Relaxed structures from a DFT study of the etch step *HfBr2 + HBr(g) → *HfBr2-Br + H (on 1 O) (HBr splitting its H-Br bond; once the site has reacted with 2 HBr) on bare monoclinic HfO2(001)

They can include metastable forms and reference structures, such as a clean host or a free molecule. Learned potentials proposed many of the starting structures, and made any amorphous part.

A slab (BrHHf32O64), relaxed in r2SCAN+rVV10 with the first 24 atoms held:
98
Lattice="10.179 0 0 0 10.3684 0 0 0 25" pbc="T T F"
O 4.043 3.686 6
O 9.132 3.686 6
O 4.043 8.87 6
O 9.132 8.87 6
O 1.29 1.035 6.263
O 6.38 1.035 6.263
O 1.29 6.219 6.263
O 6.38 6.219 6.263
Hf 2.806 4.949 6.895
Hf 7.896 4.949 6.895
Hf 2.806 10.133 6.895
Hf 7.896 10.133 6.895
Hf 0.106 2.399 7.099
Hf 5.196 2.399 7.099
Hf 0.106 7.583 7.099
Hf 5.196 7.583 7.099
O 1.55 3.67 7.667
O 6.64 3.67 7.667
O 1.55 8.854 7.667
O 6.64 8.854 7.667
O 3.633 1.3 7.998
O 8.723 1.3 7.998
O 3.633 6.484 7.998
O 8.723 6.484 7.998
O 3.925 3.974 8.597
O 9.016 3.958 8.586
O 3.927 9.147 8.601
O 9.02 9.154 8.566
O 0.875 1.602 8.985
O 5.963 1.59 9
O 0.876 6.78 8.974
O 5.964 6.776 8.987
Hf 2.468 2.808 9.47
Hf 7.553 2.815 9.473
Hf 2.466 7.988 9.473
Hf 7.569 7.985 9.452
Hf 4.754 0.22 9.835
Hf 9.83 0.236 9.808
Hf 4.732 5.434 9.824
Hf 9.854 5.403 9.81
O 1.236 4.151 10.307
O 6.301 4.178 10.299
O 6.297 9.306 10.326
O 1.251 9.383 10.272
O 3.198 1.308 10.737
O 8.269 1.307 10.73
O 3.18 6.48 10.708
O 8.299 6.486 10.706
O 8.698 9.039 11.113
O 3.587 3.843 11.21
O 8.652 3.84 11.187
O 3.611 9.042 11.226
O 0.502 6.194 11.6
O 0.444 1.006 11.658
O 5.535 0.979 11.69
O 5.556 6.226 11.689
Hf 7.119 4.924 12.096
Hf 2.071 4.982 12.116
Hf 2.052 10.147 12.098
Hf 7.158 10.1 12.111
Hf 9.466 7.587 12.392
Hf 9.365 2.348 12.49
Hf 4.304 2.364 12.475
Hf 4.401 7.644 12.541
O 5.861 3.588 12.946
O 0.911 8.715 12.864
O 0.684 3.73 12.969
O 5.954 8.846 13.119
O 7.948 6.441 13.296
O 2.928 6.469 13.328
O 7.874 1.183 13.365
O 2.726 1.325 13.352
O 8.428 9.008 13.713
O 8.188 3.873 13.86
O 3.088 3.956 13.894
O 3.148 9.176 13.944
O 0.166 6.717 14.216
O 0.03 1.589 14.297
O 5.119 1.519 14.388
O 5.26 6.835 14.428
Hf 7.049 7.719 14.74
Hf 1.468 2.884 14.786
Hf 1.61 7.995 14.808
Hf 6.612 2.819 14.859
Hf 9.208 5.286 14.939
Hf 3.961 5.466 15.035
Hf 8.938 0.192 15.074
Hf 3.64 0.465 15.107
O 0.445 9.407 15.563
O 5.421 4.177 15.68
O 0.408 4.177 15.794
O 7.825 1.67 15.93
O 7.929 6.372 15.912
O 2.656 6.63 15.92
O 2.527 1.733 16.003
O 7.47 9.293 16.028
H 6.893 9.616 16.732
Br 4.436 9.352 17.052

A slab (Br2H2Hf32O64), relaxed in r2SCAN+rVV10 with the first 24 atoms held:
100
Lattice="10.179 0 0 0 10.3684 0 0 0 25" pbc="T T F"
O 4.043 3.686 6
O 9.132 3.686 6
O 4.043 8.87 6
O 9.132 8.87 6
O 1.29 1.035 6.263
O 6.38 1.035 6.263
O 1.29 6.219 6.263
O 6.38 6.219 6.263
Hf 2.806 4.949 6.895
Hf 7.896 4.949 6.895
Hf 2.806 10.133 6.895
Hf 7.896 10.133 6.895
Hf 0.106 2.399 7.099
Hf 5.196 2.399 7.099
Hf 0.106 7.583 7.099
Hf 5.196 7.583 7.099
O 1.55 3.67 7.667
O 6.64 3.67 7.667
O 1.55 8.854 7.667
O 6.64 8.854 7.667
O 3.633 1.3 7.998
O 8.723 1.3 7.998
O 3.633 6.484 7.998
O 8.723 6.484 7.998
O 3.927 3.972 8.592
O 9.014 3.961 8.585
O 3.922 9.147 8.601
O 9.025 9.152 8.565
O 0.883 1.595 8.983
O 5.965 1.587 8.989
O 0.872 6.782 8.972
O 5.966 6.773 8.99
Hf 2.467 2.813 9.473
Hf 7.55 2.816 9.467
Hf 2.46 7.992 9.475
Hf 7.574 7.981 9.454
Hf 4.75 0.225 9.832
Hf 9.841 0.229 9.809
Hf 4.736 5.428 9.823
Hf 9.841 5.413 9.81
O 1.23 4.158 10.296
O 6.297 4.17 10.303
O 6.296 9.307 10.31
O 1.246 9.372 10.302
O 8.278 1.308 10.727
O 3.179 6.479 10.696
O 8.298 6.489 10.711
O 3.185 1.31 10.77
O 8.708 9.038 11.113
O 3.587 3.845 11.19
O 8.641 3.839 11.18
O 3.603 9.052 11.227
O 5.547 0.99 11.645
O 0.511 6.214 11.592
O 0.454 1.015 11.653
O 5.547 6.213 11.707
Hf 7.103 4.903 12.116
Hf 2.084 5.004 12.081
Hf 7.157 10.099 12.09
Hf 2.052 10.154 12.131
Hf 9.488 7.596 12.419
Hf 4.302 2.347 12.475
Hf 9.326 2.335 12.465
Hf 4.399 7.658 12.532
O 0.65 3.756 12.936
O 0.945 8.717 12.92
O 5.834 3.577 12.957
O 5.958 8.848 13.086
O 7.954 6.427 13.301
O 2.937 6.472 13.302
O 7.856 1.182 13.355
O 2.723 1.311 13.477
O 8.419 9.002 13.69
O 3.073 3.925 13.839
O 8.154 3.861 13.861
O 3.218 9.178 13.948
O 5.155 1.428 14.247
O 0.056 1.554 14.231
O 0.166 6.721 14.247
O 5.228 6.906 14.464
Hf 1.386 2.947 14.678
Hf 7.034 7.745 14.722
Hf 6.596 2.731 14.911
Hf 9.149 5.313 14.935
Hf 1.646 7.988 14.886
Hf 3.98 5.424 14.968
Hf 8.943 0.184 15.056
Hf 3.724 0.42 15.149
O 5.442 4.181 15.633
O 0.349 9.357 15.56
O 0.331 4.137 15.765
O 8.014 1.739 15.9
O 2.556 6.363 15.861
O 7.917 6.434 15.925
O 7.263 9.405 15.923
O 2.435 1.773 16.062
H 6.737 9.872 16.598
H 2.552 1.857 17.015
Br 3.19 9.023 17.04
Br 5.284 1.275 17.243

A slab (Br2H2Hf32O64), relaxed in r2SCAN+rVV10 with the first 24 atoms held:
100
Lattice="10.179 0 0 0 10.3684 0 0 0 25" pbc="T T F"
O 4.043 3.686 6
O 9.132 3.686 6
O 4.043 8.87 6
O 9.132 8.87 6
O 1.29 1.035 6.263
O 6.38 1.035 6.263
O 1.29 6.219 6.263
O 6.38 6.219 6.263
Hf 2.806 4.949 6.895
Hf 7.896 4.949 6.895
Hf 2.806 10.133 6.895
Hf 7.896 10.133 6.895
Hf 0.106 2.399 7.099
Hf 5.196 2.399 7.099
Hf 0.106 7.583 7.099
Hf 5.196 7.583 7.099
O 1.55 3.67 7.667
O 6.64 3.67 7.667
O 1.55 8.854 7.667
O 6.64 8.854 7.667
O 3.633 1.3 7.998
O 8.723 1.3 7.998
O 3.633 6.484 7.998
O 8.723 6.484 7.998
O 3.929 3.971 8.588
O 9.014 3.963 8.587
O 3.929 9.149 8.595
O 9.023 9.154 8.564
O 0.874 1.605 8.995
O 5.96 1.594 9
O 0.866 6.785 8.986
O 5.964 6.776 8.986
Hf 7.574 7.98 9.45
Hf 2.474 2.809 9.47
Hf 7.55 2.817 9.471
Hf 2.474 7.98 9.469
Hf 4.747 0.224 9.835
Hf 9.835 0.23 9.809
Hf 4.739 5.424 9.82
Hf 9.84 5.407 9.82
O 1.231 4.156 10.3
O 6.308 4.174 10.309
O 6.31 9.322 10.305
O 1.256 9.377 10.268
O 3.184 1.299 10.748
O 8.279 1.315 10.723
O 3.165 6.453 10.693
O 8.284 6.484 10.714
O 8.716 9.03 11.109
O 3.586 3.825 11.187
O 8.654 3.857 11.183
O 3.623 9.026 11.208
O 0.479 6.182 11.634
O 0.432 0.977 11.687
O 5.531 0.983 11.688
O 5.549 6.215 11.675
Hf 7.119 4.945 12.109
Hf 2.089 4.99 12.083
Hf 2.052 10.11 12.098
Hf 7.162 10.109 12.077
Hf 9.49 7.608 12.425
Hf 4.271 2.34 12.496
Hf 9.386 2.385 12.47
Hf 4.44 7.66 12.55
O 0.973 8.654 12.879
O 5.814 3.625 12.962
O 0.709 3.743 12.955
O 6.001 8.82 13.071
O 7.845 1.237 13.34
O 2.904 6.5 13.324
O 7.973 6.468 13.322
O 2.705 1.249 13.387
O 8.392 9.086 13.682
O 3.118 3.917 13.83
O 8.175 3.88 13.842
O 3.253 9.092 13.929
O 10.173 1.687 14.309
O 0.146 6.792 14.343
O 5.041 1.534 14.38
O 5.33 6.788 14.379
Hf 6.598 2.76 14.814
Hf 1.469 2.933 14.8
Hf 1.835 7.8 14.805
Hf 7.095 7.783 14.806
Hf 8.89 0.281 14.984
Hf 4.125 5.33 14.962
Hf 9.158 5.306 14.95
Hf 3.574 0.399 15.15
O 0.636 9.637 15.269
O 5.484 4.085 15.741
O 0.353 4.181 15.797
O 7.778 1.61 15.927
O 2.736 6.317 15.868
O 7.817 6.296 15.925
O 2.54 1.787 16.006
O 8.371 8.963 16.16
H 0.859 9.761 16.211
Br 5.601 9.494 16.369
H 8.166 8.943 17.098
Br 2.545 9.035 17.27

A slab (Br3H3Hf32O64), relaxed in r2SCAN+rVV10 with the first 24 atoms held:
102
Lattice="10.179 0 0 0 10.3684 0 0 0 25" pbc="T T F"
O 4.043 3.686 6
O 9.132 3.686 6
O 4.043 8.87 6
O 9.132 8.87 6
O 1.29 1.035 6.263
O 6.38 1.035 6.263
O 1.29 6.219 6.263
O 6.38 6.219 6.263
Hf 2.806 4.949 6.895
Hf 7.896 4.949 6.895
Hf 2.806 10.133 6.895
Hf 7.896 10.133 6.895
Hf 0.106 2.399 7.099
Hf 5.196 2.399 7.099
Hf 0.106 7.583 7.099
Hf 5.196 7.583 7.099
O 1.55 3.67 7.667
O 6.64 3.67 7.667
O 1.55 8.854 7.667
O 6.64 8.854 7.667
O 3.633 1.3 7.998
O 8.723 1.3 7.998
O 3.633 6.484 7.998
O 8.723 6.484 7.998
O 3.929 3.97 8.588
O 9.014 3.964 8.587
O 3.928 9.149 8.596
O 9.023 9.154 8.563
O 0.873 1.605 8.995
O 5.958 1.594 9.002
O 0.866 6.786 8.986
O 5.964 6.777 8.986
Hf 7.575 7.98 9.45
Hf 2.473 2.809 9.471
Hf 7.55 2.817 9.47
Hf 2.473 7.981 9.47
Hf 4.745 0.224 9.836
Hf 9.836 0.23 9.809
Hf 4.74 5.423 9.819
Hf 9.839 5.409 9.819
O 1.233 4.159 10.298
O 6.308 4.174 10.307
O 6.31 9.324 10.303
O 1.255 9.378 10.27
O 8.278 1.315 10.724
O 3.167 6.454 10.694
O 8.285 6.485 10.713
O 3.182 1.3 10.751
O 8.716 9.031 11.109
O 3.587 3.824 11.188
O 8.653 3.857 11.183
O 3.621 9.027 11.208
O 0.481 6.184 11.633
O 0.431 0.978 11.687
O 5.527 0.979 11.692
O 5.549 6.211 11.673
Hf 7.117 4.941 12.111
Hf 2.09 4.992 12.081
Hf 2.052 10.114 12.1
Hf 7.162 10.106 12.077
Hf 9.49 7.608 12.425
Hf 4.271 2.34 12.499
Hf 9.378 2.382 12.469
Hf 4.44 7.656 12.546
O 0.707 3.741 12.948
O 0.973 8.658 12.88
O 5.82 3.612 12.958
O 6.002 8.814 13.062
O 7.841 1.233 13.342
O 2.9 6.505 13.325
O 7.977 6.461 13.319
O 2.704 1.25 13.398
O 8.391 9.083 13.682
O 3.116 3.922 13.831
O 8.175 3.875 13.844
O 3.256 9.099 13.931
O 10.171 1.683 14.305
O 0.145 6.795 14.343
O 5.037 1.534 14.389
O 5.329 6.785 14.369
Hf 6.595 2.76 14.826
Hf 1.459 2.938 14.786
Hf 1.831 7.807 14.806
Hf 7.096 7.781 14.805
Hf 9.155 5.308 14.948
Hf 8.887 0.279 14.987
Hf 4.118 5.34 14.963
Hf 3.579 0.391 15.154
O 0.639 9.642 15.273
O 5.488 4.106 15.723
O 0.358 4.185 15.79
O 7.784 1.61 15.93
O 2.731 6.334 15.872
O 7.815 6.293 15.923
O 2.528 1.797 16.016
O 8.38 8.958 16.162
H 0.86 9.762 16.217
Br 5.613 9.469 16.341
H 8.163 8.946 17.098
Br 2.565 9.069 17.268
H 3.424 2.118 17.594
Br 4.502 2.128 18.558

A slab (Br3H3Hf32O64), relaxed in r2SCAN+rVV10 with the first 24 atoms held:
102
Lattice="10.179 0 0 0 10.3684 0 0 0 25" pbc="T T F"
O 4.043 3.686 6
O 9.132 3.686 6
O 4.043 8.87 6
O 9.132 8.87 6
O 1.29 1.035 6.263
O 6.38 1.035 6.263
O 1.29 6.219 6.263
O 6.38 6.219 6.263
Hf 2.806 4.949 6.895
Hf 7.896 4.949 6.895
Hf 2.806 10.133 6.895
Hf 7.896 10.133 6.895
Hf 0.106 2.399 7.099
Hf 5.196 2.399 7.099
Hf 0.106 7.583 7.099
Hf 5.196 7.583 7.099
O 1.55 3.67 7.667
O 6.64 3.67 7.667
O 1.55 8.854 7.667
O 6.64 8.854 7.667
O 3.633 1.3 7.998
O 8.723 1.3 7.998
O 3.633 6.484 7.998
O 8.723 6.484 7.998
O 3.928 3.969 8.588
O 9.012 3.963 8.588
O 3.927 9.149 8.598
O 9.024 9.155 8.563
O 0.875 1.604 8.994
O 5.959 1.592 9.001
O 0.868 6.785 8.983
O 5.967 6.773 8.981
Hf 7.575 7.981 9.448
Hf 2.473 2.809 9.472
Hf 7.548 2.817 9.472
Hf 2.47 7.983 9.472
Hf 4.744 0.225 9.837
Hf 9.837 0.231 9.81
Hf 4.739 5.425 9.815
Hf 9.838 5.41 9.817
O 1.229 4.155 10.302
O 6.3 4.166 10.315
O 6.306 9.321 10.305
O 1.256 9.38 10.274
O 8.28 1.317 10.724
O 3.169 6.454 10.692
O 8.288 6.487 10.708
O 3.182 1.3 10.754
O 8.716 9.034 11.106
O 3.584 3.822 11.192
O 8.646 3.861 11.187
O 3.622 9.031 11.214
O 0.488 6.19 11.623
O 0.435 0.983 11.689
O 5.529 0.985 11.692
O 5.555 6.22 11.658
Hf 7.108 4.939 12.115
Hf 2.086 4.991 12.081
Hf 2.057 10.12 12.107
Hf 7.159 10.105 12.076
Hf 9.498 7.611 12.417
Hf 4.27 2.339 12.503
Hf 9.375 2.385 12.469
Hf 4.444 7.656 12.544
O 0.979 8.66 12.879
O 5.804 3.625 12.983
O 0.69 3.76 12.955
O 6 8.82 13.073
O 7.839 1.231 13.338
O 2.904 6.507 13.323
O 7.994 6.452 13.306
O 2.715 1.251 13.406
O 8.396 9.075 13.674
O 3.108 3.921 13.828
O 8.163 3.866 13.853
O 3.255 9.108 13.951
O 10.165 1.688 14.302
O 5.358 6.748 14.331
O 0.158 6.793 14.334
O 5.051 1.519 14.402
Hf 6.586 2.764 14.845
Hf 1.461 2.931 14.788
Hf 1.833 7.82 14.809
Hf 7.109 7.764 14.794
Hf 4.117 5.343 14.946
Hf 9.176 5.297 14.932
Hf 8.884 0.277 14.973
Hf 3.586 0.409 15.192
O 0.616 9.633 15.265
O 5.459 4.102 15.755
O 0.367 4.186 15.8
O 7.77 1.592 15.93
O 7.836 6.28 15.913
O 2.761 6.356 15.874
O 2.506 1.789 16.006
O 8.345 8.976 16.154
H 0.839 9.766 16.208
Br 5.531 9.276 16.372
H 8.09 8.995 17.08
Br 2.484 9.083 17.314
H 4.38 3.058 18.032
Br 5.039 1.811 18.198

A slab (Br3H3Hf32O64), relaxed in r2SCAN+rVV10 with the first 24 atoms held:
102
Lattice="10.179 0 0 0 10.3684 0 0 0 25" pbc="T T F"
O 4.043 3.686 6
O 9.132 3.686 6
O 4.043 8.87 6
O 9.132 8.87 6
O 1.29 1.035 6.263
O 6.38 1.035 6.263
O 1.29 6.219 6.263
O 6.38 6.219 6.263
Hf 2.806 4.949 6.895
Hf 7.896 4.949 6.895
Hf 2.806 10.133 6.895
Hf 7.896 10.133 6.895
Hf 0.106 2.399 7.099
Hf 5.196 2.399 7.099
Hf 0.106 7.583 7.099
Hf 5.196 7.583 7.099
O 1.55 3.67 7.667
O 6.64 3.67 7.667
O 1.55 8.854 7.667
O 6.64 8.854 7.667
O 3.633 1.3 7.998
O 8.723 1.3 7.998
O 3.633 6.484 7.998
O 8.723 6.484 7.998
O 3.929 3.97 8.588
O 9.014 3.964 8.586
O 3.928 9.149 8.595
O 9.023 9.155 8.563
O 0.873 1.606 8.995
O 5.958 1.595 9.002
O 0.866 6.787 8.986
O 5.964 6.776 8.985
Hf 7.575 7.981 9.449
Hf 2.473 2.81 9.471
Hf 7.549 2.818 9.47
Hf 2.473 7.982 9.469
Hf 4.745 0.224 9.836
Hf 9.834 0.231 9.809
Hf 4.739 5.424 9.818
Hf 9.838 5.409 9.819
O 1.232 4.16 10.298
O 6.308 4.174 10.307
O 6.31 9.325 10.301
O 1.256 9.38 10.27
O 8.278 1.316 10.724
O 3.168 6.455 10.694
O 8.285 6.486 10.713
O 3.181 1.301 10.753
O 8.715 9.032 11.108
O 3.586 3.825 11.188
O 8.653 3.858 11.182
O 3.621 9.028 11.208
O 0.481 6.184 11.633
O 0.43 0.979 11.688
O 5.526 0.979 11.691
O 5.549 6.21 11.672
Hf 7.116 4.939 12.111
Hf 2.089 4.992 12.081
Hf 2.051 10.115 12.1
Hf 7.16 10.107 12.077
Hf 9.489 7.609 12.424
Hf 4.27 2.34 12.499
Hf 9.376 2.382 12.469
Hf 4.44 7.655 12.544
O 0.705 3.743 12.948
O 0.972 8.659 12.879
O 5.819 3.61 12.958
O 6.001 8.815 13.06
O 7.84 1.232 13.342
O 2.899 6.506 13.325
O 7.978 6.459 13.317
O 2.702 1.252 13.401
O 8.39 9.082 13.68
O 3.115 3.924 13.831
O 8.173 3.874 13.844
O 3.254 9.101 13.932
O 10.168 1.685 14.306
O 0.144 6.796 14.342
O 5.037 1.532 14.391
O 5.33 6.784 14.364
Hf 6.593 2.761 14.828
Hf 1.458 2.938 14.784
Hf 1.829 7.81 14.805
Hf 7.096 7.78 14.803
Hf 9.155 5.308 14.946
Hf 8.885 0.279 14.986
Hf 4.116 5.345 14.963
Hf 3.58 0.391 15.157
O 0.636 9.644 15.271
O 5.488 4.113 15.72
O 0.359 4.186 15.789
O 7.78 1.607 15.93
O 2.731 6.339 15.873
O 7.815 6.293 15.922
O 2.526 1.798 16.016
O 8.378 8.959 16.16
H 0.855 9.764 16.215
Br 5.604 9.447 16.343
H 8.162 8.945 17.096
Br 2.557 9.073 17.272
H 3.446 2.133 17.552
Br 4.57 2.13 18.465
